Relaxed structures from a DFT study of a neutral Sn atom on Si's site in H-covered 4H-SiC(11-20)

They can include metastable forms, forms that only their symmetry keeps from distorting, and reference structures, such as a clean host or a free molecule. Many lattices were held, and may come from another functional. Learned potentials proposed many of the starting structures, and made any amorphous part.

A slab (64 C, 32 H, 63 Si and 1 Sn atoms), relaxed in r2SCAN+rVV10 with the first 32 atoms held:
160
Lattice="10.6518 0 0 0 10.0684 0 0 0 25" pbc="T T F"
H 2.848 2.021 6
H 8.174 2.021 6
H 1.073 4.538 6
H 6.399 4.538 6
H 4.253 7.055 6
H 9.579 7.055 6
H 0.702 9.572 6
H 6.028 9.572 6
H 0.509 2.25 6.335
H 5.835 2.25 6.335
H 4.06 4.767 6.335
H 9.386 4.767 6.335
H 1.266 7.284 6.335
H 6.592 7.284 6.335
H 3.041 9.801 6.335
H 8.367 9.801 6.335
Si 0 0 7.217
Si 5.326 0 7.217
C 0 1.89 7.217
C 5.326 1.89 7.217
Si 3.551 2.517 7.217
Si 8.877 2.517 7.217
C 3.551 4.407 7.217
C 8.877 4.407 7.217
Si 1.775 5.034 7.217
Si 7.101 5.034 7.217
C 1.775 6.924 7.217
C 7.101 6.924 7.217
Si 3.551 7.551 7.217
Si 8.877 7.551 7.217
C 3.551 9.441 7.217
C 8.877 9.441 7.217
Si 2.657 0.004 8.743
Si 7.979 0.003 8.741
C 2.666 1.897 8.748
C 7.986 1.894 8.742
Si 0.893 2.52 8.735
Si 6.217 2.522 8.741
C 0.892 4.401 8.721
C 6.212 4.403 8.742
Si 4.446 5.04 8.74
Si 9.774 5.039 8.734
C 4.438 6.931 8.746
C 9.766 6.93 8.744
Si 0.885 7.556 8.74
Si 6.209 7.557 8.741
C 0.887 9.435 8.743
C 6.209 9.437 8.747
Si 1.771 5.032 10.246
Si 5.328 0.002 10.285
Si 10.643 0.005 10.268
C 5.333 1.897 10.285
C 10.645 1.88 10.258
Si 3.558 2.524 10.285
Si 8.879 2.519 10.275
C 3.557 4.412 10.286
C 8.864 4.406 10.257
Si 7.108 5.036 10.268
C 1.773 6.93 10.285
C 7.102 6.929 10.278
Si 3.551 7.553 10.286
Si 8.875 7.553 10.281
C 3.551 9.442 10.283
C 8.873 9.438 10.278
C 0.801 4.341 11.668
Si 2.67 0.014 11.821
Si 7.999 0 11.823
C 2.671 1.905 11.824
C 8.006 1.895 11.823
Si 0.876 2.489 11.796
Si 6.233 2.518 11.822
C 6.254 4.406 11.811
Si 4.489 5.032 11.814
Si 9.738 5.031 11.794
C 4.442 6.931 11.827
C 9.768 6.93 11.822
Si 0.881 7.6 11.809
Si 6.222 7.551 11.822
C 6.224 9.437 11.82
C 0.882 9.474 11.81
Si 0.003 0.013 13.369
Si 5.354 0.004 13.364
C 0.009 1.904 13.373
C 5.367 1.881 13.367
Si 3.595 2.489 13.367
Si 8.886 2.521 13.37
C 3.746 4.341 13.369
C 8.893 4.41 13.374
Sn 1.777 5.036 13.381
Si 7.118 5.036 13.37
C 7.107 6.93 13.366
C 1.777 7.13 13.369
Si 3.574 7.6 13.365
Si 8.884 7.55 13.367
C 8.884 9.44 13.368
C 3.574 9.474 13.365
Si 2.668 0.015 14.908
Si 7.999 0.002 14.911
C 2.669 1.906 14.907
C 8.007 1.897 14.916
Si 6.234 2.519 14.912
C 6.254 4.407 14.928
Si 4.489 5.033 14.922
C 4.443 6.931 14.902
C 9.768 6.93 14.913
Si 0.881 7.6 14.926
Si 6.221 7.552 14.908
C 6.225 9.438 14.907
C 0.881 9.474 14.926
Si 0.874 2.489 14.951
Si 9.736 5.031 14.956
C 0.798 4.34 15.093
Si 5.325 0.004 16.437
C 5.327 1.894 16.443
Si 3.559 2.529 16.443
C 1.777 6.927 16.45
Si 3.548 7.557 16.439
C 3.554 9.44 16.442
Si 10.641 0.006 16.469
C 10.64 1.878 16.491
Si 8.879 2.524 16.466
C 3.552 4.411 16.45
C 8.859 4.405 16.495
Si 1.771 5.032 16.519
Si 7.108 5.037 16.473
C 7.106 6.926 16.452
Si 8.873 7.558 16.451
C 8.876 9.437 16.455
C 6.236 9.423 17.944
Si 2.665 0.015 17.968
Si 7.979 0.014 17.977
C 2.651 1.889 17.952
C 7.961 1.885 17.966
Si 0.896 2.521 18.002
Si 6.21 2.523 17.975
C 0.864 4.389 18.03
C 6.174 4.386 17.965
Si 4.436 5.053 17.981
Si 9.765 5.052 18.011
C 4.456 6.926 17.951
C 9.785 6.926 17.961
Si 0.888 7.559 17.977
Si 6.207 7.563 17.969
C 0.922 9.418 17.958
H 3.168 2.253 18.849
H 3.945 7.302 18.847
H 5.717 9.772 18.849
H 8.47 2.254 18.866
H 6.688 4.729 18.875
H 9.278 7.309 18.857
H 0.415 9.766 18.87
H 1.344 4.711 18.964
H 0.225 2.029 19.242
H 5.512 2.046 19.206
H 3.734 4.597 19.215
H 9.064 4.607 19.25
H 1.58 7.081 19.211
H 6.894 7.093 19.21
H 3.359 9.62 19.205
H 8.665 9.614 19.215

A slab (64 C, 32 H, 63 Si and 1 Sn atoms), relaxed in r2SCAN+rVV10 with the first 32 atoms held:
160
Lattice="10.6518 0 0 0 10.0684 0 0 0 25" pbc="T T F"
H 2.848 2.021 6
H 8.174 2.021 6
H 1.073 4.538 6
H 6.399 4.538 6
H 4.253 7.055 6
H 9.579 7.055 6
H 0.702 9.572 6
H 6.028 9.572 6
H 0.509 2.25 6.335
H 5.835 2.25 6.335
H 4.06 4.767 6.335
H 9.386 4.767 6.335
H 1.266 7.284 6.335
H 6.592 7.284 6.335
H 3.041 9.801 6.335
H 8.367 9.801 6.335
Si 0 0 7.217
Si 5.326 0 7.217
C 0 1.89 7.217
C 5.326 1.89 7.217
Si 3.551 2.517 7.217
Si 8.877 2.517 7.217
C 3.551 4.407 7.217
C 8.877 4.407 7.217
Si 1.775 5.034 7.217
Si 7.101 5.034 7.217
C 1.775 6.924 7.217
C 7.101 6.924 7.217
Si 3.551 7.551 7.217
Si 8.877 7.551 7.217
C 3.551 9.441 7.217
C 8.877 9.441 7.217
Si 2.655 0.005 8.736
Si 7.979 0.004 8.74
C 2.662 1.896 8.719
C 7.982 1.895 8.74
Si 0.892 2.522 8.735
Si 6.216 2.52 8.74
C 0.893 4.404 8.747
C 6.217 4.402 8.747
Si 4.447 5.038 8.741
Si 9.774 5.04 8.741
C 4.439 6.927 8.742
C 9.765 6.93 8.744
Si 0.884 7.556 8.742
Si 6.209 7.555 8.741
C 0.884 9.438 8.746
C 6.209 9.436 8.746
Si 3.547 2.515 10.246
Si 10.643 0.003 10.278
C 5.328 1.894 10.286
C 10.634 1.896 10.258
Si 8.88 2.521 10.267
C 3.555 4.408 10.285
C 8.88 4.408 10.278
Si 1.778 5.038 10.284
Si 7.105 5.036 10.282
C 1.774 6.931 10.283
C 7.101 6.926 10.276
Si 3.55 7.558 10.274
Si 8.873 7.551 10.281
C 3.55 9.433 10.268
C 8.873 9.438 10.277
Si 5.324 10.066 10.284
C 2.573 1.833 11.667
Si 7.999 0.003 11.82
C 8.025 1.897 11.809
Si 0.855 2.513 11.796
Si 6.259 2.514 11.81
C 0.889 4.407 11.825
C 6.214 4.407 11.824
Si 9.761 5.034 11.823
Si 4.448 5.083 11.811
C 9.756 6.926 11.822
C 4.445 6.964 11.811
Si 0.875 7.556 11.82
Si 6.223 7.556 11.816
C 0.871 9.432 11.818
C 6.226 9.432 11.814
Si 2.644 10.044 11.795
C 5.52 1.832 13.369
C 0.014 1.894 13.373
Sn 3.55 2.522 13.38
Si 8.888 2.517 13.369
C 8.878 4.404 13.367
C 3.551 4.611 13.369
Si 7.102 5.036 13.365
Si 1.755 5.082 13.366
C 7.098 6.931 13.366
C 1.757 6.964 13.367
Si 3.551 7.569 13.368
Si 8.874 7.552 13.365
C 8.877 9.442 13.368
C 3.55 9.471 13.372
Si 5.367 10.043 13.367
Si 0.003 10.067 13.368
Si 7.999 0.005 14.915
C 8.026 1.898 14.93
Si 0.855 2.515 14.95
Si 6.261 2.515 14.926
C 0.889 4.408 14.907
C 6.214 4.408 14.906
Si 9.762 5.036 14.91
Si 4.449 5.084 14.925
C 9.757 6.927 14.907
C 4.446 6.965 14.925
Si 0.875 7.558 14.911
Si 6.223 7.557 14.916
C 0.872 9.434 14.917
C 6.228 9.433 14.918
Si 2.645 10.046 14.95
C 2.572 1.834 15.095
Si 5.324 -0.001 16.448
C 5.326 1.891 16.449
Si 1.781 5.04 16.446
Si 7.108 5.037 16.446
C 1.78 6.929 16.446
Si 8.873 7.557 16.446
Si 10.643 0.007 16.457
C 10.632 1.895 16.489
Si 3.552 2.521 16.518
Si 8.883 2.526 16.473
C 3.552 4.408 16.451
C 8.877 4.406 16.454
C 7.107 6.923 16.452
Si 3.55 7.564 16.461
C 3.554 9.434 16.475
C 8.877 9.438 16.455
C 6.188 4.386 17.948
Si 2.662 0.016 18.001
Si 7.983 0.014 17.979
C 2.656 1.893 18.034
C 7.962 1.887 17.971
Si 0.895 2.529 18.001
Si 6.214 2.523 17.978
C 0.865 4.392 17.951
Si 4.444 5.05 17.979
Si 9.771 5.054 17.975
C 4.46 6.919 17.964
C 9.786 6.925 17.953
Si 0.886 7.561 17.97
Si 6.212 7.556 17.974
C 0.916 9.424 17.955
C 6.241 9.418 17.951
H 8.47 2.253 18.873
H 6.705 4.734 18.855
H 1.38 4.75 18.854
H 3.955 7.289 18.866
H 9.276 7.297 18.851
H 0.395 9.766 18.862
H 5.724 9.764 18.858
H 3.127 2.24 18.962
H 0.195 2.075 19.24
H 5.514 2.057 19.212
H 3.756 4.579 19.216
H 9.084 4.59 19.214
H 1.577 7.088 19.206
H 6.904 7.086 19.211
H 3.342 9.593 19.234
H 8.673 9.616 19.216

A slab (64 C, 32 H, 63 Si and 1 Sn atoms), relaxed in r2SCAN+rVV10 with the first 32 atoms held:
160
Lattice="10.6518 0 0 0 10.0684 0 0 0 25" pbc="T T F"
H 2.848 2.021 6
H 8.174 2.021 6
H 1.073 4.538 6
H 6.399 4.538 6
H 4.253 7.055 6
H 9.579 7.055 6
H 0.702 9.572 6
H 6.028 9.572 6
H 0.509 2.25 6.335
H 5.835 2.25 6.335
H 4.06 4.767 6.335
H 9.386 4.767 6.335
H 1.266 7.284 6.335
H 6.592 7.284 6.335
H 3.041 9.801 6.335
H 8.367 9.801 6.335
Si 0 0 7.217
Si 5.326 0 7.217
C 0 1.89 7.217
C 5.326 1.89 7.217
Si 3.551 2.517 7.217
Si 8.877 2.517 7.217
C 3.551 4.407 7.217
C 8.877 4.407 7.217
Si 1.775 5.034 7.217
Si 7.101 5.034 7.217
C 1.775 6.924 7.217
C 7.101 6.924 7.217
Si 3.551 7.551 7.217
Si 8.877 7.551 7.217
C 3.551 9.441 7.217
C 8.877 9.441 7.217
Si 2.648 0.008 8.731
Si 7.986 0.005 8.745
C 2.654 1.88 8.729
Si 0.892 2.522 8.738
Si 6.222 2.525 8.745
C 0.875 4.403 8.73
Si 4.442 5.037 8.715
Si 9.777 5.04 8.731
C 9.765 6.93 8.745
Si 0.883 7.556 8.742
Si 6.212 7.556 8.746
C 0.883 9.434 8.746
C 6.212 9.439 8.75
C 7.995 1.898 8.751
C 6.223 4.408 8.756
C 4.438 6.933 8.753
C 3.468 4.343 10.134
Si 0.007 0.001 10.287
Si 5.33 0.014 10.285
C 0.017 1.895 10.285
C 5.335 1.905 10.287
Si 3.541 2.492 10.262
Si 8.898 2.52 10.286
C 8.919 4.408 10.274
Si 1.753 5.032 10.259
Si 7.156 5.032 10.28
C 1.779 6.931 10.284
C 7.104 6.931 10.29
Si 3.542 7.603 10.275
Si 8.882 7.554 10.287
C 8.884 9.439 10.282
C 3.542 9.476 10.272
Si 2.665 0.015 11.832
Si 8.016 0.006 11.829
C 2.673 1.906 11.834
C 8.029 1.882 11.829
Si 0.897 2.522 11.832
Si 6.258 2.491 11.83
C 6.41 4.342 11.832
C 0.905 4.41 11.835
Sn 4.442 5.039 11.845
Si 9.781 5.037 11.833
C 9.769 6.931 11.829
C 4.44 7.133 11.832
Si 0.894 7.551 11.83
Si 6.236 7.601 11.829
C 0.894 9.441 11.829
C 6.236 9.475 11.828
Si 0.011 0.001 13.374
Si 5.333 0.014 13.373
C 0.016 1.895 13.378
C 5.332 1.906 13.373
Si 3.537 2.489 13.412
Si 8.895 2.519 13.375
C 8.916 4.407 13.392
Si 1.746 5.031 13.416
Si 7.15 5.032 13.387
C 1.78 6.93 13.377
C 7.104 6.931 13.369
Si 3.544 7.602 13.392
Si 8.885 7.553 13.372
C 8.887 9.439 13.374
C 3.545 9.476 13.39
C 3.461 4.341 13.553
Si 2.656 0.007 14.934
Si 7.992 0.005 14.909
C 2.654 1.883 14.949
C 7.994 1.9 14.91
Si 0.887 2.52 14.929
Si 6.217 2.525 14.914
C 6.215 4.413 14.915
Si 9.768 5.039 14.937
C 4.436 6.932 14.917
C 9.765 6.931 14.916
Si 0.888 7.553 14.918
Si 6.214 7.554 14.911
C 0.887 9.437 14.917
C 6.215 9.443 14.908
C 0.872 4.407 14.95
Si 4.428 5.034 14.976
Si 5.322 0.007 16.447
Si 10.644 0.004 16.45
Si 8.871 7.562 16.448
C 5.324 1.897 16.454
C 10.643 1.892 16.461
Si 3.553 2.526 16.475
Si 8.878 2.527 16.452
C 3.551 4.408 16.519
C 8.867 4.408 16.466
Si 1.779 5.037 16.478
Si 7.102 5.042 16.457
C 1.779 6.927 16.459
C 7.103 6.93 16.452
Si 3.548 7.559 16.459
C 3.553 9.438 16.463
C 8.875 9.442 16.451
C 6.241 9.427 17.949
Si 2.657 0.013 17.987
Si 7.984 0.02 17.975
C 2.64 1.885 17.978
C 7.968 1.891 17.959
Si 0.886 2.522 17.985
Si 6.217 2.529 17.977
C 0.851 4.386 17.974
C 6.189 4.393 17.965
Si 4.447 5.057 18.028
Si 9.76 5.053 17.989
C 4.459 6.929 17.972
C 9.779 6.926 17.958
Si 0.88 7.562 17.977
Si 6.212 7.565 17.975
C 0.911 9.422 17.952
H 3.142 2.255 18.882
H 8.48 2.261 18.857
H 1.361 4.727 18.887
H 6.724 4.73 18.866
H 3.955 7.318 18.866
H 9.27 7.302 18.856
H 0.394 9.771 18.859
H 5.725 9.775 18.855
H 0.194 2.046 19.22
H 5.526 2.055 19.213
H 9.068 4.598 19.23
H 1.567 7.091 19.217
H 6.907 7.097 19.211
H 3.339 9.611 19.227
H 8.673 9.622 19.213
H 3.785 4.609 19.288

A slab (64 C, 32 H, 63 Si and 1 Sn atoms), relaxed in r2SCAN+rVV10 with the first 32 atoms held:
160
Lattice="10.6518 0 0 0 10.0684 0 0 0 25" pbc="T T F"
H 2.848 2.021 6
H 8.174 2.021 6
H 1.073 4.538 6
H 6.399 4.538 6
H 4.253 7.055 6
H 9.579 7.055 6
H 0.702 9.572 6
H 6.028 9.572 6
H 0.509 2.25 6.335
H 5.835 2.25 6.335
H 4.06 4.767 6.335
H 9.386 4.767 6.335
H 1.266 7.284 6.335
H 6.592 7.284 6.335
H 3.041 9.801 6.335
H 8.367 9.801 6.335
Si 0 0 7.217
Si 5.326 0 7.217
C 0 1.89 7.217
C 5.326 1.89 7.217
Si 3.551 2.517 7.217
Si 8.877 2.517 7.217
C 3.551 4.407 7.217
C 8.877 4.407 7.217
Si 1.775 5.034 7.217
Si 7.101 5.034 7.217
C 1.775 6.924 7.217
C 7.101 6.924 7.217
Si 3.551 7.551 7.217
Si 8.877 7.551 7.217
C 3.551 9.441 7.217
C 8.877 9.441 7.217
Si 2.65 0.006 8.739
Si 7.983 0.001 8.745
C 2.644 1.897 8.729
Si 0.895 2.524 8.731
Si 6.216 2.52 8.715
C 0.892 4.404 8.747
Si 4.446 5.041 8.745
Si 9.774 5.039 8.743
C 4.437 6.932 8.749
C 9.765 6.927 8.744
Si 0.882 7.553 8.742
Si 6.211 7.56 8.737
C 0.884 9.434 8.745
C 6.213 9.428 8.739
C 7.993 1.896 8.754
C 6.22 4.407 8.755
C 5.239 1.833 10.133
Si 0.009 0.003 10.284
C 0.038 1.896 10.272
Si 3.522 2.515 10.262
Si 8.927 2.516 10.276
C 3.555 4.409 10.288
C 8.881 4.409 10.287
Si 1.775 5.035 10.287
Si 7.114 5.084 10.276
C 1.767 6.926 10.284
C 7.108 6.964 10.274
Si 3.535 7.558 10.284
Si 8.884 7.559 10.281
C 3.533 9.434 10.281
C 8.888 9.434 10.277
Si 5.306 10.045 10.261
C 8.185 1.834 11.833
C 2.678 1.895 11.835
Si 0.901 2.517 11.832
Sn 6.215 2.523 11.843
C 0.89 4.404 11.829
C 6.216 4.611 11.832
Si 9.766 5.038 11.83
Si 4.42 5.084 11.831
C 9.761 6.932 11.829
C 4.42 6.965 11.829
Si 0.886 7.552 11.828
Si 6.214 7.569 11.831
C 0.888 9.442 11.829
C 6.214 9.471 11.834
Si 8.031 10.045 11.831
Si 2.666 10.067 11.832
Si 0.013 0.003 13.378
C 0.038 1.897 13.393
Si 3.519 2.515 13.411
Si 8.924 2.515 13.391
C 3.553 4.408 13.374
C 8.878 4.408 13.373
Si 1.772 5.034 13.373
Si 7.111 5.083 13.39
C 1.768 6.926 13.372
C 7.109 6.965 13.388
Si 3.539 7.557 13.376
Si 8.887 7.557 13.38
C 3.536 9.433 13.381
C 8.891 9.434 13.384
Si 5.31 10.044 13.411
C 5.235 1.832 13.553
Si 2.66 0.006 14.924
Si 7.991 0 14.917
C 2.647 1.899 14.949
C 7.991 1.896 14.916
Si 0.891 2.521 14.937
C 0.89 4.408 14.916
C 6.216 4.409 14.916
Si 4.44 5.04 14.916
Si 9.767 5.037 14.916
C 4.439 6.934 14.912
C 9.766 6.928 14.918
Si 0.888 7.552 14.915
Si 6.217 7.559 14.928
C 0.889 9.438 14.919
C 6.217 9.435 14.936
Si 6.209 2.515 14.976
Si 3.55 7.562 16.449
Si 5.325 0.008 16.472
Si 10.646 0.004 16.452
C 5.329 1.898 16.517
C 10.643 1.893 16.466
Si 3.558 2.526 16.474
Si 8.879 2.524 16.459
C 3.554 4.408 16.458
C 8.877 4.405 16.456
Si 1.784 5.04 16.45
Si 7.108 5.038 16.456
C 1.783 6.928 16.452
C 7.107 6.925 16.461
Si 8.874 7.559 16.451
C 3.555 9.444 16.46
C 8.878 9.44 16.457
Si 2.658 0.017 17.984
Si 7.99 0.016 17.985
C 2.641 1.89 17.977
C 7.977 1.89 17.975
Si 0.889 2.528 17.985
Si 6.229 2.535 18.025
C 0.863 4.39 17.952
C 6.192 4.396 17.965
Si 4.445 5.055 17.982
Si 9.771 5.052 17.978
C 4.459 6.926 17.959
C 9.786 6.924 17.958
Si 0.887 7.561 17.974
Si 6.213 7.558 17.983
C 0.915 9.423 17.953
C 6.247 9.419 17.968
H 3.146 2.255 18.881
H 8.508 2.251 18.866
H 1.378 4.74 18.86
H 6.705 4.766 18.866
H 3.948 7.299 18.857
H 9.278 7.295 18.858
H 0.398 9.768 18.861
H 5.736 9.766 18.879
H 0.199 2.064 19.226
H 3.754 4.591 19.219
H 9.084 4.588 19.218
H 1.577 7.09 19.212
H 6.899 7.082 19.222
H 3.345 9.616 19.222
H 8.683 9.617 19.22
H 5.563 2.083 19.284
